Relaxed crystal structures

PSCl (P21/c), relaxed in HSE06+D3:
{"group": "P2_1/c", "cell": {"a": 8.025, "b": 4.385, "c": 11.196, "beta": 132.22}, "sites": [["P", "4e", 0.2091, 0.2099, 0.3676], ["S", "4e", 0.089, 0.5487, 0.1922], ["Cl", "4e", 0.322, 0.0484, 0.0699]]}

AsSI (P21/c), relaxed in HSE06+D3:
{"group": "P2_1/c", "cell": {"a": 8.425, "b": 4.066, "c": 12.194, "beta": 129.3}, "sites": [["As", "4e", 0.215, 0.137, 0.3555], ["S", "4e", 0.0808, 0.5302, 0.184], ["I", "4e", 0.3525, 1.0065, 0.0818]]}

BiSCl (Pnma), relaxed in HSE06+D3:
{"group": "Pnma", "cell": {"a": 7.678, "b": 3.953, "c": 9.671}, "sites": [["Bi", "4c", 0.1454, 0.25, 0.1343], ["S", "4c", 0.8232, 0.25, 0.0517], ["Cl", "4c", 0.5143, 0.25, 0.8125]]}

AsSeCl (P21/c), relaxed in HSE06+D3:
{"group": "P2_1/c", "cell": {"a": 8.233, "b": 3.97, "c": 11.998, "beta": 130.59}, "sites": [["As", "4e", 0.2361, 0.1515, 0.3763], ["Se", "4e", 0.0998, 0.556, 0.182], ["Cl", "4e", 0.3499, 0.008, 0.0701]]}

AsSCl (P21/c), relaxed in HSE06+D3:
{"group": "P2_1/c", "cell": {"a": 8.052, "b": 4.061, "c": 11.499, "beta": 130.25}, "sites": [["As", "4e", 0.2262, 0.1662, 0.3679], ["S", "4e", 0.0875, 0.5455, 0.1813], ["Cl", "4e", 0.3439, 0.0195, 0.0701]]}

PSeCl (P21/c), relaxed in HSE06+D3:
{"group": "P2_1/c", "cell": {"a": 8.533, "b": 4.404, "c": 11.991, "beta": 136.7}, "sites": [["P", "4e", 0.2231, 0.2294, 0.3943], ["Se", "4e", 0.1169, 0.5745, 0.2093], ["Cl", "4e", 0.3135, 0.0094, 0.079]]}

AsSBr (Pna21), relaxed in HSE06+D3:
{"group": "Pna2_1", "cell": {"a": 8.134, "b": 9.153, "c": 4.003}, "sites": [["As", "4a", 0.0979, 0.129, 0.166], ["S", "4a", 0.1576, 0.9559, 0.5584], ["Br", "4a", -0.0136, 0.324, 0.5113]]}

PSI (Ama2), relaxed in HSE06+D3:
{"group": "Ama2", "cell": {"a": 6.146, "b": 12.078, "c": 4.781}, "sites": [["S", "4a", 0, 0, 0], ["P", "4b", 0.25, 0.0122, 0.3045], ["I", "4b", 0.25, 0.2066, 0.4459]]}

PSBr (Ama2), relaxed in optB86b-vdW:
{"group": "Ama2", "cell": {"a": 6.188, "b": 11.473, "c": 4.763}, "sites": [["S", "4a", 0, 0, 0], ["P", "4b", 0.25, 0.0159, 0.3104], ["Br", "4b", 0.25, 0.2085, 0.4195]]}

AsSBr (Ama2), relaxed in optB86b-vdW:
{"group": "Ama2", "cell": {"a": 6.58, "b": 11.437, "c": 4.761}, "sites": [["S", "4a", 0, 0, 0], ["As", "4b", 0.25, 0.0064, 0.3307], ["Br", "4b", 0.25, 0.2098, 0.4509]]}

AsSBr (Ama2), relaxed in HSE06+D3:
{"group": "Ama2", "cell": {"a": 6.506, "b": 11.467, "c": 4.657}, "sites": [["S", "4a", 0, 0, 0], ["As", "4b", 0.25, 0.0133, 0.3312], ["Br", "4b", 0.25, 0.2142, 0.4248]]}

PSI (P21/c), relaxed in HSE06+D3:
{"group": "P2_1/c", "cell": {"a": 8.31, "b": 4.278, "c": 11.682, "beta": 129.2}, "sites": [["P", "4e", 0.1966, 0.1768, 0.3476], ["S", "4e", 0.0722, 0.5267, 0.1832], ["I", "4e", 0.3455, 0.0373, 0.0808]]}

SbSBr (Pnma), relaxed in HSE06+D3:
{"group": "Pnma", "cell": {"a": 8.096, "b": 3.899, "c": 9.591}, "sites": [["Sb", "4c", 0.1267, 0.25, 0.1327], ["S", "4c", 0.3374, 0.25, 0.4508], ["Br", "4c", 0.0119, 0.25, 0.6748]]}
